Relaxed structures from a DFT study of interstitial H in amorphous In-Ga-Zn oxide (In:Ga:Zn = 1:1:2)

They can include metastable forms and reference structures, such as a clean host or a free molecule. Learned potentials proposed many of the starting structures, and made any amorphous part.

A periodic cell (Ga18HIn18O90Zn36, charge -1), relaxed in HSE06:
163
Lattice="12.7258 0 0 0 12.7258 0 0 0 12.7258" pbc="T T T"
Zn 6.246 10.165 0.003
In 3.484 2.206 0.112
In 6.484 5.92 0.128
Zn 10.828 7.242 0.126
O 12.556 1.048 0.285
O 9.909 2.471 0.302
O 4.341 4.064 0.306
Ga 0.653 8.858 0.391
O 7.52 7.715 0.546
O 9.993 12.271 0.453
Zn 0.741 5.608 0.616
O 2.334 8.476 0.881
O 12.337 10.355 0.874
Ga 8.312 3.136 0.954
O 7.005 1.825 1.103
O 12.575 7.328 1.084
In 0.947 12.138 1.118
O 12.267 4.229 1.235
Zn 10.878 1.003 1.41
Zn 8.461 11.492 1.376
O 2.242 1.238 1.453
Zn 3.644 9.748 1.496
O 9.461 9.713 1.454
O 2.528 5.544 1.63
Zn 0.48 2.556 1.758
Ga 8.761 8.053 1.916
O 5.71 9.824 1.867
O 5.565 5.906 2.037
O 10.152 6.852 1.98
Ga 4.167 4.679 2.165
Zn 10.688 4.889 2.318
O 2.45 11.063 2.33
O 8.902 4.038 2.433
Zn 2.426 7.315 2.46
O 4.413 2.823 2.713
Zn 3.23 0.108 2.794
Zn 6.036 1.634 2.817
In 10.992 10.713 2.79
O 11.672 1.871 2.894
In 5.766 7.825 2.878
O 5.091 12.699 2.856
Zn 11.958 7.311 3.047
O 7.729 11.73 3.129
O 0.011 12.096 3.052
O 3.815 8.414 3.208
Ga 5.983 11.145 3.201
O 7.756 7.927 3.436
O 1.426 2.942 3.554
O 11.918 9.089 3.814
O 11.741 5.419 3.914
O 1.228 6.991 3.992
Ga 3.219 2.984 4.098
Ga 8.145 3.806 4.082
O 3.438 4.856 4.055
In 1.242 10.767 4.106
Zn 0.415 1.118 4.192
O 7.291 2.163 4.192
In 1.064 4.923 4.22
Zn 10.7 2.327 4.44
Ga 9.072 11.751 4.434
O 2.178 0.038 4.528
O 5.51 10.329 4.732
O 7.039 4.995 4.854
O 5.573 7.384 5.034
O 9.592 0.781 5.129
O 9.622 3.707 5.155
In 7.666 6.929 5.303
In 4.089 8.906 5.295
Zn 4.405 5.88 5.43
O 2.051 9.443 5.42
Zn 10.619 5.346 5.548
O 9.599 10.311 5.52
H 11.722 11.45 5.458
Ga 7.817 1.222 5.722
Ga 1.428 7.683 5.733
O 12.467 10.915 5.75
O 12.168 1.834 5.811
O 3.355 2.288 5.753
O 9.765 7.105 5.802
In 11.128 8.921 5.826
O 7.704 12.122 5.976
Ga 3.056 0.483 6.079
O 1.348 4.545 6.212
Zn 5.966 11.161 6.429
Zn 6.545 3.944 6.521
O 3.045 7.14 6.462
O 12.532 7.556 6.542
O 4.702 12.635 6.621
Zn 10.709 1.043 6.841
O 6.704 2.045 6.935
O 4.863 4.773 6.918
Zn 0.05 3.291 6.982
O 4.477 9.697 7.232
In 3.033 3.777 7.307
O 11.151 4.502 7.354
O 7.434 7.36 7.354
In 8.979 10.86 7.414
Zn 0.292 11.704 7.483
O 1.98 12.678 7.451
O 8.022 4.727 7.587
Zn 9.299 7.517 7.757
O 11.146 12.18 7.825
Ga 5.431 1.048 7.866
O 9.323 1.938 7.871
Zn 6.054 8.629 7.853
O 7.042 10.263 7.9
Ga 9.521 3.771 8.042
Zn 12.056 6.243 7.981
O 10.258 9.254 7.963
O 1.333 2.864 8.425
Zn 3.403 6.744 8.412
In 2.969 10.28 8.431
O 4.078 2.114 8.483
O 0.956 10.299 8.645
In 6.732 5.819 8.859
O 5.266 7.291 9.028
Zn 8.107 1.025 9.112
O 3.215 4.913 9.143
O 0.792 6.123 9.116
O 10.524 6.88 9.133
O 6.36 0.167 9.152
In 2.345 1.096 9.247
O 8.865 11.857 9.306
Ga 10.674 12.173 9.59
O 2.964 8.439 9.659
Zn 6.96 11.099 9.686
Zn 10.86 8.866 9.831
O 3.425 11.869 9.767
O 9.412 4.033 9.89
Zn 4.377 3.52 9.957
O 6.125 4.165 9.953
O 0.632 0.26 10.12
In 1.343 4.316 10.062
Ga 9.676 5.793 10.385
Zn 1.339 7.413 10.407
O 10.743 0.989 10.535
O 7.978 6.558 10.453
O 11.317 10.775 10.58
In 0.71 10.862 10.611
Zn 7.707 3.503 10.755
In 4.74 8.434 10.78
O 6.678 9.491 10.844
O 2.838 2.579 10.893
O 7.715 1.539 11.118
O 12.589 3.224 11.079
Ga 12.433 1.424 11.182
O 0.411 8.847 11.28
Zn 8.127 8.261 11.419
O 1.653 5.779 11.636
O 10.042 8.609 11.62
Ga 3.707 11.747 11.569
Zn 9.395 0.901 11.883
O 10.661 5.63 11.88
O 4.862 6.834 12.023
O 4.366 10.125 12.131
O 1.959 11.521 12.143
O 4.678 0.534 12.222
Zn 11.193 3.838 12.272
Ga 6.537 0.745 12.369
Zn 3.374 5.719 12.429
O 7.703 4.372 12.508
Zn 10.605 10.375 12.486
O 7.22 11.805 12.616

A periodic cell (Ga18In18O90Zn36), relaxed in r2SCAN:
162
Lattice="12.7258 0 0 0 12.7258 0 0 0 12.7258" pbc="T T T"
In 6.536 5.938 0.037
Zn 6.265 10.173 0.009
In 3.483 2.23 0.14
Zn 10.818 7.221 0.111
Ga 0.68 8.764 0.247
O 12.565 1.053 0.302
O 4.352 4.096 0.284
O 9.926 2.432 0.378
Zn 0.76 5.58 0.618
O 7.544 7.771 0.558
O 10.052 12.23 0.553
O 12.362 10.278 0.685
O 2.354 8.501 0.825
Ga 8.317 3.125 1.001
O 12.576 7.308 1.056
In 0.952 12.126 1.105
O 7.021 1.805 1.185
O 12.277 4.217 1.257
Zn 8.451 11.501 1.399
Zn 10.949 1.005 1.475
O 2.231 1.24 1.488
Zn 3.615 9.807 1.513
O 2.546 5.576 1.633
O 9.457 9.75 1.634
Zn 0.537 2.566 1.763
O 5.748 9.89 1.879
O 5.624 5.912 1.991
O 10.164 6.823 1.97
Ga 8.768 8.013 1.955
Ga 4.207 4.717 2.144
Zn 10.697 4.858 2.334
Zn 2.434 7.362 2.436
O 2.389 11.105 2.4
O 8.924 4.015 2.488
In 11.215 10.37 2.505
O 4.458 2.845 2.705
Zn 3.238 0.131 2.819
In 5.778 7.831 2.837
O 5.106 0.012 2.914
Zn 6.087 1.666 2.944
O 12.47 11.947 2.899
O 11.752 1.871 2.966
Zn 11.993 7.207 3.055
O 3.831 8.483 3.157
Ga 6.008 11.18 3.218
O 7.801 11.78 3.176
O 7.756 7.941 3.454
O 1.481 3.001 3.552
O 11.867 8.963 3.8
O 11.753 5.38 3.931
O 1.249 7.041 3.982
Ga 3.283 3.026 4.106
Ga 8.117 3.852 4.128
O 3.485 4.898 4.058
In 1.119 4.972 4.242
In 1.116 10.88 4.22
Zn 0.474 1.349 4.317
O 7.303 2.201 4.361
Zn 10.683 2.423 4.421
O 2.065 0.146 4.509
Ga 8.76 11.887 4.72
O 6.977 5.046 4.845
O 5.621 10.392 4.785
O 5.567 7.434 5.019
O 9.618 0.799 5.071
O 9.594 3.745 5.224
In 7.661 6.971 5.335
In 4.126 8.979 5.272
Zn 4.388 5.951 5.441
O 2.101 9.501 5.425
O 9.489 10.386 5.436
Zn 10.613 5.422 5.551
Ga 1.435 7.752 5.743
O 12.374 10.9 5.682
O 12.139 1.982 5.839
O 3.347 2.328 5.769
O 9.763 7.163 5.808
In 11.192 9.118 5.851
Ga 7.957 1.467 6.02
Ga 2.99 0.529 6.092
O 1.345 4.602 6.244
O 7.671 12.325 6.211
Zn 6.449 4.01 6.499
O 3.049 7.187 6.472
O 12.523 7.595 6.52
Zn 5.945 11.222 6.527
Zn 10.784 0.971 6.741
O 4.626 12.654 6.651
Zn 0.008 3.407 7.048
O 4.824 4.89 6.979
O 6.582 2.165 7.055
O 4.518 9.748 7.239
In 3.011 3.823 7.346
Zn 0.214 11.612 7.336
O 11.106 4.565 7.363
O 7.441 7.396 7.4
O 1.889 12.682 7.428
O 7.968 4.759 7.546
In 9.039 10.898 7.476
O 9.189 1.921 7.648
Zn 9.32 7.575 7.744
O 11.062 12.174 7.824
Ga 5.357 1.076 7.903
Zn 6.068 8.669 7.884
O 7.085 10.29 7.921
Ga 9.465 3.793 7.95
Zn 12.024 6.318 7.951
O 10.312 9.289 7.952
O 1.288 2.895 8.446
Zn 3.442 6.752 8.39
In 2.924 10.313 8.351
O 4.01 2.152 8.521
O 0.906 10.295 8.598
In 6.701 5.829 8.868
O 5.261 7.331 9.046
Zn 8.054 1.038 9.138
O 0.734 6.093 9.097
O 6.304 0.177 9.179
In 2.274 1.106 9.24
O 3.206 4.953 9.198
O 10.496 6.926 9.168
O 8.843 11.916 9.385
O 2.941 8.483 9.636
Ga 10.672 12.236 9.608
Zn 6.95 11.125 9.71
O 9.373 4.004 9.817
O 3.363 11.889 9.753
Zn 10.963 8.841 9.863
Zn 4.346 3.536 10.018
O 6.093 4.203 10.037
O 0.558 0.272 10.117
In 1.32 4.328 10.099
Zn 1.361 7.404 10.306
Ga 9.651 5.761 10.365
O 7.941 6.529 10.534
O 11.316 10.799 10.538
O 10.697 1.037 10.58
In 0.728 10.874 10.566
Zn 7.695 3.488 10.757
In 4.708 8.483 10.784
O 2.789 2.593 10.925
O 6.688 9.519 10.858
O 12.554 3.249 11.121
O 0.339 8.803 11.149
O 7.719 1.536 11.157
Ga 12.412 1.451 11.207
Zn 8.137 8.287 11.403
Ga 3.709 11.775 11.549
O 1.651 5.829 11.64
O 10.039 8.658 11.672
O 10.632 5.609 11.87
Zn 9.384 0.874 11.96
O 4.869 6.888 12.045
O 1.961 11.517 12.132
O 4.678 0.546 12.248
O 4.375 10.169 12.16
Zn 11.162 3.834 12.321
Ga 6.529 0.764 12.421
Zn 3.385 5.758 12.408
Zn 10.601 10.446 12.365
O 7.756 4.349 12.518
O 7.258 11.825 12.644
